Relaxed structures from a DFT study of interstitial N at the coincidence interface of Al3Sc(111) with two sheets of graphene

They can include metastable forms and reference structures, such as a clean host or a free molecule. Learned potentials proposed many of the starting structures, and made any amorphous part.

A slab (Al54C64NSc18), relaxed in r2SCAN+rVV10 with the first 44 atoms held:
137
Lattice="8.6554 4.9972 0 -8.6554 4.9972 0 0 0 32.02" pbc="T T F"
C -2.894 2.493 9.842
C 4.319 4.992 9.841
C 5.761 4.992 9.842
C 3.598 6.241 9.842
C 6.482 6.241 9.841
C 4.319 7.49 9.841
C -0.731 1.244 9.855
C 2.155 1.244 9.86
C -0.009 2.493 9.859
C 1.433 2.492 9.864
C 4.319 2.493 9.859
C -5.058 3.741 9.855
C -2.172 3.741 9.856
C -0.73 3.742 9.86
C 2.155 3.742 9.866
C 3.598 3.743 9.855
C 6.482 3.743 9.856
C -7.221 4.992 9.864
C -4.337 4.991 9.866
C -2.893 4.991 9.867
C -0.01 4.992 9.865
C 1.433 4.992 9.867
C 8.646 4.992 9.866
C -5.058 6.242 9.864
C -2.172 6.242 9.865
C -0.73 6.241 9.863
C 2.155 6.242 9.856
C -2.894 7.49 9.86
C -0.008 7.489 9.865
C 1.434 7.49 9.86
C -0.73 8.739 9.867
C 2.155 8.739 9.859
Al -2.2 2.061 13.476
Al 0.738 2.064 13.467
Al -6.503 4.604 13.467
Al -0.728 4.604 13.467
Al 5.04 4.607 13.476
Al -5.081 7.057 13.467
Al -2.149 7.057 13.467
Al 0.686 7.061 13.467
Al 3.625 7.058 13.476
Sc -3.615 4.575 13.609
Sc 2.155 4.575 13.609
Sc 7.925 4.575 13.609
C 0.123 0.102 6.482
C -2.041 1.351 6.48
C 0.844 1.351 6.481
C 2.287 1.351 6.482
C -4.205 2.601 6.48
C -1.32 2.6 6.481
C 0.123 2.6 6.481
C 3.007 2.6 6.481
C 4.451 2.601 6.481
C -6.368 3.85 6.481
C -3.484 3.849 6.481
C -2.041 3.85 6.481
C 0.844 3.849 6.482
C 2.287 3.85 6.482
C 5.171 3.849 6.48
C 6.615 3.85 6.481
C -5.648 5.099 6.481
C -4.205 5.099 6.482
C -1.32 5.099 6.481
C 0.123 5.099 6.482
C 3.007 5.099 6.48
C 4.451 5.099 6.48
C 7.335 5.099 6.481
C -3.484 6.348 6.482
C -2.041 6.348 6.482
C 0.844 6.348 6.481
C 2.287 6.348 6.481
C 5.171 6.348 6.479
C -1.32 7.597 6.481
C 0.123 7.598 6.482
C 3.007 7.597 6.48
C 0.844 8.847 6.481
Al 0.732 0.432 15.909
Al -3.616 2.885 15.911
Al 2.154 2.887 15.911
Al -5.083 5.428 15.909
Al -2.152 5.427 15.907
Al 0.692 5.427 15.908
Al 3.618 5.427 15.911
Al 6.461 5.428 15.91
Al -0.731 7.885 15.908
Sc -0.731 2.918 15.973
Sc 5.041 2.914 15.973
Sc 2.153 7.913 15.97
Al -0.735 1.258 18.306
Sc 2.15 1.255 18.308
Al -5.065 3.751 18.309
Al -2.18 3.756 18.306
Al 0.713 3.755 18.304
Al 3.594 3.752 18.306
Al 6.483 3.755 18.303
Al -3.618 6.248 18.306
Al 2.154 6.249 18.304
Sc 5.038 6.249 18.31
Sc -0.73 6.252 18.296
Al 0.706 8.753 18.305
Al -2.182 2.097 20.675
Al 0.703 2.098 20.674
Al 3.595 2.086 20.674
Al -6.515 4.586 20.672
Sc -3.631 4.584 20.672
Al -0.736 4.59 20.66
Sc 2.155 4.587 20.671
Al 5.036 4.579 20.675
Sc 7.918 4.596 20.672
Al -2.177 7.086 20.66
Al 0.702 7.085 20.668
Al 3.587 7.082 20.673
Sc -0.743 2.951 23.034
Al -2.162 5.435 22.976
Sc -3.607 7.909 23.036
Sc 2.131 7.917 23.006
Al 0.664 0.419 23.065
Al 2.163 2.937 23.053
Al -3.636 2.965 23.081
Al -5.047 5.398 23.081
Al 0.725 5.412 23.066
Al 3.558 5.396 23.068
Al 6.489 5.439 23.056
Al -0.741 7.953 23.068
Sc 2.116 1.243 25.339
Sc 4.995 6.255 25.342
Al 0.831 3.76 25.419
Al 6.532 3.881 25.423
Sc -0.802 6.232 25.445
Al 3.586 3.735 25.546
Al 2.154 6.203 25.54
Al 0.649 8.805 25.542
Al -0.767 1.287 25.554
Al -5.18 3.702 25.575
Al -2.316 3.649 25.677
Al -3.799 6.207 25.677
N -2.321 5.356 26.314

A slab (Al54C64NSc18), relaxed in r2SCAN+rVV10 with the first 44 atoms held:
137
Lattice="8.6554 4.9972 0 -8.6554 4.9972 0 0 0 32.02" pbc="T T F"
C -2.894 2.493 9.842
C 4.319 4.992 9.841
C 5.761 4.992 9.842
C 3.598 6.241 9.842
C 6.482 6.241 9.841
C 4.319 7.49 9.841
C -0.731 1.244 9.855
C 2.155 1.244 9.86
C -0.009 2.493 9.859
C 1.433 2.492 9.864
C 4.319 2.493 9.859
C -5.058 3.741 9.855
C -2.172 3.741 9.856
C -0.73 3.742 9.86
C 2.155 3.742 9.866
C 3.598 3.743 9.855
C 6.482 3.743 9.856
C -7.221 4.992 9.864
C -4.337 4.991 9.866
C -2.893 4.991 9.867
C -0.01 4.992 9.865
C 1.433 4.992 9.867
C 8.646 4.992 9.866
C -5.058 6.242 9.864
C -2.172 6.242 9.865
C -0.73 6.241 9.863
C 2.155 6.242 9.856
C -2.894 7.49 9.86
C -0.008 7.489 9.865
C 1.434 7.49 9.86
C -0.73 8.739 9.867
C 2.155 8.739 9.859
Al -2.2 2.061 13.476
Al 0.738 2.064 13.467
Al -6.503 4.604 13.467
Al -0.728 4.604 13.467
Al 5.04 4.607 13.476
Al -5.081 7.057 13.467
Al -2.149 7.057 13.467
Al 0.686 7.061 13.467
Al 3.625 7.058 13.476
Sc -3.615 4.575 13.609
Sc 2.155 4.575 13.609
Sc 7.925 4.575 13.609
C 0.07 0.107 6.481
C -2.094 1.357 6.479
C 0.791 1.356 6.481
C 2.234 1.356 6.481
C -4.258 2.606 6.48
C -1.373 2.605 6.48
C 0.07 2.606 6.481
C 2.954 2.605 6.481
C 4.398 2.606 6.481
C -6.421 3.855 6.481
C -3.537 3.855 6.48
C -2.094 3.855 6.481
C 0.791 3.855 6.481
C 2.234 3.855 6.481
C 5.118 3.855 6.48
C 6.562 3.855 6.481
C -5.701 5.104 6.481
C -4.258 5.104 6.481
C -1.373 5.104 6.481
C 0.07 5.104 6.481
C 2.954 5.104 6.48
C 4.398 5.104 6.479
C 7.282 5.104 6.48
C -3.537 6.353 6.481
C -2.094 6.354 6.481
C 0.791 6.353 6.481
C 2.234 6.354 6.48
C 5.118 6.353 6.479
C -1.373 7.603 6.481
C 0.07 7.603 6.481
C 2.955 7.603 6.48
C 0.791 8.852 6.481
Al 0.732 0.431 15.908
Al -3.617 2.887 15.912
Al 2.155 2.887 15.911
Al -5.081 5.428 15.908
Al -2.154 5.429 15.908
Al 0.689 5.426 15.909
Al 3.619 5.426 15.908
Al 6.459 5.424 15.909
Al -0.735 7.885 15.91
Sc -0.731 2.916 15.965
Sc 5.038 2.914 15.983
Sc 2.152 7.912 15.964
Al -0.735 1.252 18.304
Sc 2.153 1.255 18.301
Al 3.594 3.75 18.315
Al 6.476 3.75 18.316
Al -5.061 3.754 18.303
Al -2.18 3.753 18.303
Al 0.71 3.753 18.304
Al 2.151 6.248 18.302
Sc 5.036 6.246 18.302
Al -3.619 6.252 18.314
Sc -0.737 6.251 18.301
Al 0.704 8.75 18.302
Al -2.181 2.091 20.662
Al 0.707 2.086 20.664
Al 3.599 2.095 20.678
Al -6.509 4.588 20.665
Sc -3.621 4.585 20.677
Al -0.733 4.586 20.663
Sc 2.146 4.588 20.678
Al 5.034 4.577 20.68
Sc 7.92 4.589 20.677
Al -2.186 7.091 20.678
Al 0.706 7.083 20.664
Al 3.596 7.086 20.665
Sc -0.737 2.925 23.005
Al -2.175 5.409 23.049
Sc 2.147 7.92 23.008
Al 0.655 0.395 23.072
Al 2.134 2.929 23.061
Sc 5.034 2.921 23.124
Al -3.622 2.989 23.077
Al -5.074 5.41 23.051
Al 0.75 5.394 23.069
Al 3.58 5.431 23.062
Al 6.482 5.436 23.057
Al -0.724 7.928 23.055
Sc -0.695 6.233 25.349
Sc 2.093 1.231 25.351
Al 3.418 3.86 25.407
Al 6.657 3.874 25.399
Al -3.63 6.028 25.387
Sc 5.029 6.321 25.354
Al -0.741 1.273 25.562
Al -5.081 3.749 25.572
Al -2.173 3.753 25.567
Al 0.699 3.755 25.557
Al 2.147 6.266 25.562
N -3.61 7.903 25.551
Al 0.71 8.753 25.561

A slab (Al54C64NSc18), relaxed in r2SCAN+rVV10 with the first 44 atoms held:
137
Lattice="8.6554 4.9972 0 -8.6554 4.9972 0 0 0 32.02" pbc="T T F"
C -2.894 2.493 9.842
C 4.319 4.992 9.841
C 5.761 4.992 9.842
C 3.598 6.241 9.842
C 6.482 6.241 9.841
C 4.319 7.49 9.841
C -0.731 1.244 9.855
C 2.155 1.244 9.86
C -0.009 2.493 9.859
C 1.433 2.492 9.864
C 4.319 2.493 9.859
C -5.058 3.741 9.855
C -2.172 3.741 9.856
C -0.73 3.742 9.86
C 2.155 3.742 9.866
C 3.598 3.743 9.855
C 6.482 3.743 9.856
C -7.221 4.992 9.864
C -4.337 4.991 9.866
C -2.893 4.991 9.867
C -0.01 4.992 9.865
C 1.433 4.992 9.867
C 8.646 4.992 9.866
C -5.058 6.242 9.864
C -2.172 6.242 9.865
C -0.73 6.241 9.863
C 2.155 6.242 9.856
C -2.894 7.49 9.86
C -0.008 7.489 9.865
C 1.434 7.49 9.86
C -0.73 8.739 9.867
C 2.155 8.739 9.859
Al -2.2 2.061 13.476
Al 0.738 2.064 13.467
Al -6.503 4.604 13.467
Al -0.728 4.604 13.467
Al 5.04 4.607 13.476
Al -5.081 7.057 13.467
Al -2.149 7.057 13.467
Al 0.686 7.061 13.467
Al 3.625 7.058 13.476
Sc -3.615 4.575 13.609
Sc 2.155 4.575 13.609
Sc 7.925 4.575 13.609
C 0.734 1.221 6.487
C -1.43 2.471 6.485
C 0.013 2.471 6.486
C 2.897 2.471 6.487
C -3.594 3.72 6.486
C -2.151 3.72 6.486
C 0.734 3.72 6.487
C 2.177 3.72 6.487
C 5.061 3.72 6.485
C -5.758 4.969 6.487
C -4.315 4.97 6.487
C -1.43 4.969 6.486
C 0.013 4.97 6.487
C 2.897 4.969 6.486
C 4.341 4.97 6.485
C 7.225 4.969 6.486
C -6.478 6.219 6.487
C -3.594 6.219 6.487
C -2.151 6.219 6.487
C 0.734 6.218 6.487
C 2.177 6.219 6.486
C 5.061 6.218 6.484
C 6.505 6.219 6.485
C -4.315 7.468 6.487
C -1.43 7.468 6.487
C 0.013 7.468 6.487
C 2.897 7.468 6.485
C 4.341 7.468 6.485
C -2.151 8.717 6.486
C 0.734 8.717 6.487
C 2.177 8.717 6.487
C 0.013 9.967 6.487
Al 0.732 0.431 15.908
Al -3.618 2.888 15.909
Al 2.155 2.886 15.91
Al -5.082 5.428 15.907
Al -2.153 5.428 15.908
Al 0.689 5.427 15.909
Al 3.618 5.427 15.909
Al 6.46 5.426 15.909
Al -0.735 7.884 15.91
Sc -0.732 2.915 15.975
Sc 5.038 2.916 15.976
Sc 2.152 7.912 15.974
Al -0.734 1.253 18.306
Sc 2.154 1.254 18.303
Al -5.059 3.755 18.306
Al -2.18 3.755 18.305
Al 0.712 3.753 18.305
Al 3.593 3.754 18.31
Al 6.476 3.754 18.312
Sc -0.738 6.25 18.303
Al 2.151 6.25 18.305
Al -3.619 6.255 18.308
Sc 5.037 6.251 18.303
Al 0.702 8.75 18.305
Al -2.185 2.085 20.683
Al 0.714 2.089 20.669
Al 3.6 2.095 20.679
Al -6.506 4.586 20.664
Sc -3.621 4.59 20.665
Al -0.737 4.586 20.663
Sc 2.149 4.592 20.669
Al 5.034 4.585 20.68
Sc 7.92 4.593 20.669
Al -2.184 7.092 20.679
Al 0.7 7.088 20.667
Al 3.601 7.082 20.685
Al 0.679 0.427 23.037
Sc -0.701 2.948 23.007
Al -5.043 5.395 23.046
Al -2.206 5.394 23.046
Al 0.729 5.426 23.035
Sc 2.111 7.945 23.005
Al -3.623 2.945 23.087
Sc 5.032 2.916 23.074
Al 2.171 2.965 23.052
Al 3.576 5.427 23.074
Al 6.489 5.426 23.076
Al -0.762 7.962 23.05
Sc -6.501 6.235 25.312
Sc -0.75 6.235 25.311
Al -0.682 1.294 25.447
Al 2.086 6.296 25.445
Al -5.071 3.742 25.532
Al -2.179 3.746 25.532
Al 0.767 3.773 25.53
Al -3.623 6.114 25.483
Sc 5.031 6.168 25.47
Al 0.637 8.772 25.529
Al -2.105 8.645 25.749
Al 3.508 3.643 25.75
N 5.027 4.415 26.381

A slab (Al54C64NSc18), relaxed in r2SCAN+rVV10 with the first 44 atoms held:
137
Lattice="8.6554 4.9972 0 -8.6554 4.9972 0 0 0 32.02" pbc="T T F"
C -2.894 2.493 9.842
C 4.319 4.992 9.841
C 5.761 4.992 9.842
C 3.598 6.241 9.842
C 6.482 6.241 9.841
C 4.319 7.49 9.841
C -0.731 1.244 9.855
C 2.155 1.244 9.86
C -0.009 2.493 9.859
C 1.433 2.492 9.864
C 4.319 2.493 9.859
C -5.058 3.741 9.855
C -2.172 3.741 9.856
C -0.73 3.742 9.86
C 2.155 3.742 9.866
C 3.598 3.743 9.855
C 6.482 3.743 9.856
C -7.221 4.992 9.864
C -4.337 4.991 9.866
C -2.893 4.991 9.867
C -0.01 4.992 9.865
C 1.433 4.992 9.867
C 8.646 4.992 9.866
C -5.058 6.242 9.864
C -2.172 6.242 9.865
C -0.73 6.241 9.863
C 2.155 6.242 9.856
C -2.894 7.49 9.86
C -0.008 7.489 9.865
C 1.434 7.49 9.86
C -0.73 8.739 9.867
C 2.155 8.739 9.859
Al -2.2 2.061 13.476
Al 0.738 2.064 13.467
Al -6.503 4.604 13.467
Al -0.728 4.604 13.467
Al 5.04 4.607 13.476
Al -5.081 7.057 13.467
Al -2.149 7.057 13.467
Al 0.686 7.061 13.467
Al 3.625 7.058 13.476
Sc -3.615 4.575 13.609
Sc 2.155 4.575 13.609
Sc 7.925 4.575 13.609
N 5.776 3.7 4.947
C 4.98 3.701 6.14
C -2.082 8.697 6.138
C 4.305 4.98 6.433
C 7.247 4.98 6.432
C -3.609 6.199 6.446
C -2.147 6.199 6.446
C 5.045 6.2 6.444
C 6.508 6.199 6.444
C -4.349 7.418 6.434
C -1.408 7.419 6.434
C 0.73 1.208 6.539
C 2.885 2.44 6.52
C -1.433 2.451 6.495
C 0.009 2.45 6.519
C -3.599 3.701 6.496
C -2.158 3.7 6.496
C 0.734 3.7 6.523
C 2.164 3.7 6.519
C -5.766 4.95 6.521
C -4.324 4.95 6.497
C -1.433 4.95 6.497
C 0.009 4.95 6.521
C 2.885 4.961 6.521
C -6.488 6.193 6.54
C 0.73 6.194 6.54
C 2.168 6.205 6.54
C 0.013 7.437 6.521
C 2.889 7.448 6.521
C 4.331 7.448 6.495
C 0.734 8.698 6.52
C 2.164 8.698 6.524
C 0.013 9.958 6.52
Al 0.732 0.431 15.909
Al -3.618 2.888 15.911
Al 2.152 2.887 15.91
Al -5.082 5.427 15.909
Al -2.153 5.428 15.909
Al 0.689 5.427 15.909
Al 3.617 5.428 15.91
Al 6.46 5.427 15.91
Al -0.733 7.884 15.91
Sc -0.732 2.916 15.972
Sc 5.037 2.915 15.972
Sc 2.152 7.913 15.972
Al -0.735 1.254 18.307
Sc 2.15 1.254 18.301
Al -5.062 3.753 18.309
Al -2.18 3.754 18.308
Al 0.709 3.753 18.309
Al 3.59 3.754 18.308
Al 6.478 3.753 18.309
Al -3.62 6.251 18.307
Sc -0.735 6.251 18.301
Al 2.15 6.251 18.307
Sc 5.036 6.251 18.302
Al 0.705 8.751 18.307
Al -2.179 2.09 20.669
Al 0.709 2.09 20.67
Al 3.591 2.09 20.669
Al -6.507 4.589 20.67
Sc -3.622 4.59 20.677
Al -0.737 4.589 20.67
Sc 2.148 4.59 20.677
Al 5.034 4.589 20.67
Sc 7.918 4.59 20.677
Al -2.177 7.087 20.67
Al 0.706 7.088 20.669
Al 3.594 7.087 20.67
Sc -0.738 2.928 23.008
Sc 5.032 2.928 23.008
Sc 2.146 7.925 23.008
Al 0.681 0.415 23.068
Al -3.624 2.957 23.067
Al 2.147 2.957 23.067
Al -5.045 5.413 23.068
Al -2.204 5.412 23.068
Al 0.726 5.413 23.068
Al 3.566 5.412 23.068
Al 6.496 5.413 23.068
Al -0.738 7.954 23.067
Sc 2.144 1.268 25.352
Sc -0.741 6.266 25.352
Sc 5.029 6.266 25.352
Al -0.741 1.243 25.52
Al -5.045 3.779 25.52
Al -2.206 3.779 25.52
Al 0.725 3.779 25.52
Al 3.564 3.779 25.52
Al 6.495 3.779 25.52
Al -3.626 6.24 25.52
Al 2.145 6.24 25.52
Al 0.679 8.776 25.52

A slab (Al54C64NSc18), relaxed in r2SCAN+rVV10 with the first 44 atoms held:
137
Lattice="8.6554 4.9972 0 -8.6554 4.9972 0 0 0 32.02" pbc="T T F"
C -2.894 2.493 9.842
C 4.319 4.992 9.841
C 5.761 4.992 9.842
C 3.598 6.241 9.842
C 6.482 6.241 9.841
C 4.319 7.49 9.841
C -0.731 1.244 9.855
C 2.155 1.244 9.86
C -0.009 2.493 9.859
C 1.433 2.492 9.864
C 4.319 2.493 9.859
C -5.058 3.741 9.855
C -2.172 3.741 9.856
C -0.73 3.742 9.86
C 2.155 3.742 9.866
C 3.598 3.743 9.855
C 6.482 3.743 9.856
C -7.221 4.992 9.864
C -4.337 4.991 9.866
C -2.893 4.991 9.867
C -0.01 4.992 9.865
C 1.433 4.992 9.867
C 8.646 4.992 9.866
C -5.058 6.242 9.864
C -2.172 6.242 9.865
C -0.73 6.241 9.863
C 2.155 6.242 9.856
C -2.894 7.49 9.86
C -0.008 7.489 9.865
C 1.434 7.49 9.86
C -0.73 8.739 9.867
C 2.155 8.739 9.859
Al -2.2 2.061 13.476
Al 0.738 2.064 13.467
Al -6.503 4.604 13.467
Al -0.728 4.604 13.467
Al 5.04 4.607 13.476
Al -5.081 7.057 13.467
Al -2.149 7.057 13.467
Al 0.686 7.061 13.467
Al 3.625 7.058 13.476
Sc -3.615 4.575 13.609
Sc 2.155 4.575 13.609
Sc 7.925 4.575 13.609
C 0.843 1.25 6.486
C -2.041 1.25 6.485
C -4.205 2.499 6.484
C -1.32 2.499 6.485
C 0.123 2.499 6.486
C 3.007 2.499 6.486
C -6.369 3.749 6.486
C -3.484 3.748 6.485
C -2.041 3.749 6.486
C 0.843 3.748 6.486
C 2.287 3.749 6.486
C 5.171 3.748 6.485
C -8.532 4.998 6.486
C -5.648 4.998 6.486
C -4.205 4.998 6.486
C -1.32 4.998 6.486
C 0.123 4.998 6.486
C 3.007 4.998 6.485
C 4.451 4.998 6.484
C 7.335 4.998 6.485
C -6.369 6.247 6.487
C -3.484 6.247 6.486
C -2.041 6.247 6.487
C 0.843 6.247 6.486
C 2.287 6.247 6.485
C 5.171 6.247 6.484
C -4.205 7.496 6.486
C -1.32 7.496 6.486
C 0.123 7.496 6.486
C 3.007 7.496 6.485
C -2.041 8.746 6.486
C 0.843 8.745 6.486
Al 0.731 0.431 15.907
Al -3.617 2.889 15.911
Al 2.152 2.887 15.91
Al -5.079 5.426 15.91
Al -2.153 5.429 15.908
Al 0.687 5.429 15.907
Al 3.615 5.427 15.908
Al 6.46 5.428 15.908
Al -0.733 7.889 15.912
Sc -0.733 2.917 15.974
Sc 5.038 2.917 15.973
Sc 2.153 7.915 15.972
Al -0.733 1.249 18.305
Sc 2.154 1.247 18.299
Al -5.06 3.75 18.314
Al -2.181 3.758 18.308
Al 0.707 3.754 18.304
Al 3.589 3.75 18.308
Al 6.476 3.758 18.314
Sc 5.032 6.25 18.301
Al -3.62 6.251 18.311
Sc -0.738 6.259 18.299
Al 2.145 6.253 18.307
Al 0.705 8.751 18.311
Al -2.181 2.089 20.635
Al 0.721 2.081 20.64
Al -0.738 4.607 20.642
Al 3.593 2.089 20.673
Al -6.498 4.575 20.679
Sc -3.612 4.579 20.701
Sc 2.142 4.586 20.675
Al 5.018 4.599 20.675
Sc 7.913 4.602 20.7
Al -2.186 7.103 20.678
Al 0.706 7.091 20.673
Al 3.593 7.07 20.675
Sc -0.719 2.937 22.96
Sc 5.023 2.943 23.028
Sc 2.156 7.905 23.028
Al -3.634 2.945 23.097
Al 2.147 2.939 23.054
Al -7.954 5.384 23.055
Al -5.04 5.413 23.099
Al -2.217 5.44 23.052
Al 0.713 5.417 23.056
Al 3.532 5.389 23.075
Al 6.48 5.405 23.097
Al -0.735 7.955 23.098
N -2.217 2.073 24.211
Sc 2.074 1.237 25.344
Sc -0.799 6.215 25.342
Sc 4.948 6.214 25.446
Al 0.661 3.74 25.505
Al 3.464 3.719 25.523
Al 2.044 6.181 25.525
Al -3.689 6.255 25.532
Al 0.662 8.707 25.533
Al -0.802 1.242 25.561
Al -2.237 3.72 25.563
Al -5.084 3.793 25.57
Al -2.16 8.727 25.573

A slab (Al54C64NSc18, net moment 0.9 μB), relaxed in r2SCAN+rVV10 with the first 44 atoms held:
137
Lattice="8.6554 4.9972 0 -8.6554 4.9972 0 0 0 32.02" pbc="T T F"
C -2.894 2.493 9.842
C 4.319 4.992 9.841
C 5.761 4.992 9.842
C 3.598 6.241 9.842
C 6.482 6.241 9.841
C 4.319 7.49 9.841
C -0.731 1.244 9.855
C 2.155 1.244 9.86
C -0.009 2.493 9.859
C 1.433 2.492 9.864
C 4.319 2.493 9.859
C -5.058 3.741 9.855
C -2.172 3.741 9.856
C -0.73 3.742 9.86
C 2.155 3.742 9.866
C 3.598 3.743 9.855
C 6.482 3.743 9.856
C -7.221 4.992 9.864
C -4.337 4.991 9.866
C -2.893 4.991 9.867
C -0.01 4.992 9.865
C 1.433 4.992 9.867
C 8.646 4.992 9.866
C -5.058 6.242 9.864
C -2.172 6.242 9.865
C -0.73 6.241 9.863
C 2.155 6.242 9.856
C -2.894 7.49 9.86
C -0.008 7.489 9.865
C 1.434 7.49 9.86
C -0.73 8.739 9.867
C 2.155 8.739 9.859
Al -2.2 2.061 13.476
Al 0.738 2.064 13.467
Al -6.503 4.604 13.467
Al -0.728 4.604 13.467
Al 5.04 4.607 13.476
Al -5.081 7.057 13.467
Al -2.149 7.057 13.467
Al 0.686 7.061 13.467
Al 3.625 7.058 13.476
Sc -3.615 4.575 13.609
Sc 2.155 4.575 13.609
Sc 7.925 4.575 13.609
N 5.823 3.764 4.957
C 5.044 3.765 6.193
C -2.053 8.762 6.19
C 4.352 5.052 6.441
C 7.296 5.051 6.44
C -4.304 7.475 6.442
C -1.36 7.475 6.441
C -2.097 1.267 6.455
C 0.777 1.271 6.541
C -4.278 2.519 6.503
C -1.384 2.518 6.504
C 0.056 2.516 6.524
C 2.932 2.505 6.517
C -6.446 3.765 6.524
C -3.554 3.764 6.505
C -2.109 3.765 6.505
C 0.782 3.765 6.524
C 2.211 3.765 6.514
C -8.595 5.025 6.516
C -5.719 5.014 6.525
C -4.279 5.011 6.505
C -1.385 5.011 6.505
C 0.056 5.014 6.524
C 2.932 5.024 6.515
C -6.441 6.258 6.542
C -3.565 6.263 6.457
C -2.098 6.264 6.457
C 0.777 6.258 6.54
C 2.215 6.269 6.54
C 5.09 6.263 6.455
C 0.06 7.502 6.515
C 2.936 7.513 6.523
C 0.781 8.761 6.514
Al 0.732 0.431 15.909
Al -3.618 2.888 15.911
Al 2.152 2.887 15.91
Al -5.082 5.427 15.909
Al -2.153 5.428 15.909
Al 0.689 5.427 15.909
Al 3.617 5.428 15.91
Al 6.46 5.427 15.91
Al -0.733 7.884 15.91
Sc -0.732 2.916 15.972
Sc 5.037 2.915 15.972
Sc 2.152 7.913 15.972
Al -0.735 1.254 18.307
Sc 2.15 1.254 18.301
Al -5.062 3.753 18.309
Al -2.18 3.754 18.308
Al 0.709 3.753 18.309
Al 3.59 3.754 18.308
Al 6.478 3.753 18.309
Al -3.62 6.251 18.307
Sc -0.735 6.251 18.301
Al 2.15 6.251 18.307
Sc 5.036 6.251 18.302
Al 0.705 8.751 18.307
Al -2.179 2.09 20.669
Al 0.709 2.09 20.67
Al 3.591 2.09 20.669
Al -6.507 4.589 20.67
Sc -3.622 4.59 20.677
Al -0.737 4.589 20.67
Sc 2.148 4.59 20.677
Al 5.034 4.589 20.67
Sc 7.918 4.59 20.677
Al -2.177 7.087 20.67
Al 0.706 7.088 20.669
Al 3.594 7.087 20.67
Sc -0.738 2.928 23.008
Sc 5.032 2.927 23.008
Sc 2.147 7.925 23.008
Al 0.681 0.415 23.068
Al -3.624 2.957 23.067
Al 2.147 2.957 23.067
Al -5.045 5.413 23.068
Al -2.204 5.412 23.068
Al 0.726 5.413 23.068
Al 3.566 5.412 23.068
Al 6.496 5.413 23.068
Al -0.738 7.954 23.067
Sc 2.144 1.268 25.352
Sc -0.741 6.266 25.352
Sc 5.029 6.266 25.352
Al -0.741 1.243 25.52
Al -5.045 3.779 25.52
Al -2.206 3.779 25.52
Al 0.725 3.779 25.52
Al 3.564 3.779 25.52
Al 6.495 3.779 25.52
Al -3.626 6.24 25.52
Al 2.145 6.24 25.52
Al 0.679 8.776 25.52
